Relaxed structures: Ca5Bi3

One point defect at a time was put into Ca5Bi3: Ca vacancy (3-fold site); Bi vacancy; Ca-on-Bi antisite. The perfect cell has 32 atoms. Its lattice was held, and the atoms relaxed.

A neutral Ca vacancy (3-fold site) in Ca5Bi3 (P63/mcm), 32-atom cell, relaxed in r2SCAN:
{"group": "Amm2", "cell": {"a": 14.211, "b": 15.953, "c": 9.211}, "sites": [["Bi", "2a", 0, 0, 0.3698], ["Bi", "2b", 0.5, 0, 0.3816], ["Bi", "4c", 0.2605, 0, 0.6157], ["Bi", "4d", 0, 0.1844, 0.8153], ["Bi", "4e", 0.5, 0.1955, 0.8014], ["Bi", "8f", 0.2481, 0.1913, 0.1905], ["Ca", "2b", 0.5, 0, 0.7412], ["Ca", "4c", 0.2566, 0, 0.2619], ["Ca", "4d", 0, 0.1409, 0.1388], ["Ca", "4e", 0.5, 0.1255, 0.1204], ["Ca", "8f", 0.1221, 0.1582, 0.5081], ["Ca", "8f", 0.2457, 0.1318, 0.8671], ["Ca", "8f", 0.3759, 0.1678, 0.4971]]}

A neutral Ca vacancy (3-fold site) in Ca5Bi3 (P63/mcm), 32-atom cell, relaxed in PBEsol:
{"group": "Amm2", "cell": {"a": 13.917, "b": 15.834, "c": 9.142}, "sites": [["Bi", "2a", 0, 0, 0.6177], ["Bi", "2b", 0.5, 0, 0.6257], ["Bi", "4c", 0.24, 0, 0.3864], ["Bi", "4d", 0, 0.1951, 0.1982], ["Bi", "4e", 0.5, 0.1854, 0.1861], ["Bi", "8f", 0.251, 0.1924, 0.8085], ["Ca", "2a", 0, 0, 0.2591], ["Ca", "4c", 0.2461, 0, 0.7399], ["Ca", "4d", 0, 0.1259, 0.8784], ["Ca", "4e", 0.5, 0.1388, 0.8625], ["Ca", "8f", 0.1244, 0.1676, 0.5029], ["Ca", "8f", 0.2539, 0.1302, 0.1317], ["Ca", "8f", 0.3774, 0.1601, 0.4929]]}

A neutral Bi vacancy in Ca5Bi3 (P63/mcm), 32-atom cell, relaxed in r2SCAN:
{"group": "Amm2", "cell": {"a": 14.211, "b": 15.953, "c": 9.211}, "sites": [["Bi", "2b", 0.5, 0, 0.3943], ["Bi", "4c", 0.2356, 0, 0.6006], ["Bi", "4d", 0, 0.1945, 0.8068], ["Bi", "4e", 0.5, 0.1957, 0.8033], ["Bi", "8f", 0.2504, 0.1951, 0.1964], ["Ca", "2a", 0, 0, 0.7483], ["Ca", "2b", 0.5, 0, 0.7584], ["Ca", "4c", 0.2634, 0, 0.2434], ["Ca", "4d", 0, 0.1219, 0.1301], ["Ca", "4e", 0.5, 0.1244, 0.1232], ["Ca", "8f", 0.1268, 0.1719, 0.501], ["Ca", "8f", 0.2504, 0.1229, 0.8751], ["Ca", "8f", 0.3749, 0.1664, 0.5009]]}

A neutral Bi vacancy in Ca5Bi3 (P63/mcm), 32-atom cell, relaxed in PBEsol:
{"group": "Amm2", "cell": {"a": 13.917, "b": 15.834, "c": 9.142}, "sites": [["Bi", "2a", 0, 0, 0.606], ["Bi", "4c", 0.2624, 0, 0.3994], ["Bi", "4d", 0, 0.1961, 0.1968], ["Bi", "4e", 0.5, 0.1948, 0.1935], ["Bi", "8f", 0.2495, 0.1957, 0.8032], ["Ca", "2a", 0, 0, 0.2428], ["Ca", "2b", 0.5, 0, 0.25], ["Ca", "4c", 0.2372, 0, 0.7572], ["Ca", "4d", 0, 0.1243, 0.877], ["Ca", "4e", 0.5, 0.1215, 0.8698], ["Ca", "8f", 0.1251, 0.1663, 0.4991], ["Ca", "8f", 0.2502, 0.1229, 0.1245], ["Ca", "8f", 0.3736, 0.171, 0.4992]]}

A neutral Ca-on-Bi antisite in Ca5Bi3 (P63/mcm), 32-atom cell, relaxed in r2SCAN:
{"group": "Amm2", "cell": {"a": 14.211, "b": 15.953, "c": 9.211}, "sites": [["Bi", "2b", 0.5, 0, 0.3934], ["Bi", "4c", 0.2222, 0, 0.5902], ["Bi", "4d", 0, 0.191, 0.8009], ["Bi", "4e", 0.5, 0.1954, 0.7977], ["Bi", "8f", 0.2545, 0.1954, 0.1931], ["Ca", "2a", 0, 0, 0.4533], ["Ca", "2a", 0, 0, 0.8179], ["Ca", "2b", 0.5, 0, 0.7604], ["Ca", "4c", 0.257, 0, 0.2327], ["Ca", "4d", 0, 0.1288, 0.1345], ["Ca", "4e", 0.5, 0.1239, 0.119], ["Ca", "8f", 0.1287, 0.1834, 0.4977], ["Ca", "8f", 0.2528, 0.1219, 0.8697], ["Ca", "8f", 0.375, 0.1646, 0.4957]]}

A neutral Ca-on-Bi antisite in Ca5Bi3 (P63/mcm), 32-atom cell, relaxed in PBEsol:
{"group": "Amm2", "cell": {"a": 13.917, "b": 15.834, "c": 9.142}, "sites": [["Bi", "2a", 0, 0, 0.6066], ["Bi", "4c", 0.2758, 0, 0.4086], ["Bi", "4d", 0, 0.1961, 0.2013], ["Bi", "4e", 0.5, 0.1921, 0.1999], ["Bi", "8f", 0.2454, 0.1955, 0.8055], ["Ca", "2a", 0, 0, 0.2401], ["Ca", "2b", 0.5, 0, 0.1899], ["Ca", "2b", 0.5, 0, 0.5555], ["Ca", "4c", 0.2421, 0, 0.7666], ["Ca", "4d", 0, 0.1239, 0.8805], ["Ca", "4e", 0.5, 0.1282, 0.8695], ["Ca", "8f", 0.1251, 0.1642, 0.5029], ["Ca", "8f", 0.2473, 0.122, 0.129], ["Ca", "8f", 0.3713, 0.1827, 0.5013]]}
